Relaxed crystal structures

Ti3C2Se2 (R-3m), relaxed in r2SCAN:
{"group": "R-3m", "cell": {"a": 3.178, "c": 35.894}, "sites": [["Ti", "3a", 0, 0, 0], ["Ti", "6c", 0, 0, 0.3999], ["C", "6c", 0, 0, 0.2982], ["Se", "6c", 0, 0, 0.116]]}

ZrTiC (Imma), relaxed in r2SCAN:
{"group": "Imma", "cell": {"a": 6.543, "b": 6.381, "c": 8.851}, "sites": [["Zr", "8h", 0, -0.0049, 0.2578], ["Ti", "8i", 0.2182, 0.25, 0.9876], ["C", "4a", 0, 0, 0], ["C", "4d", 0.25, 0.25, 0.75]]}
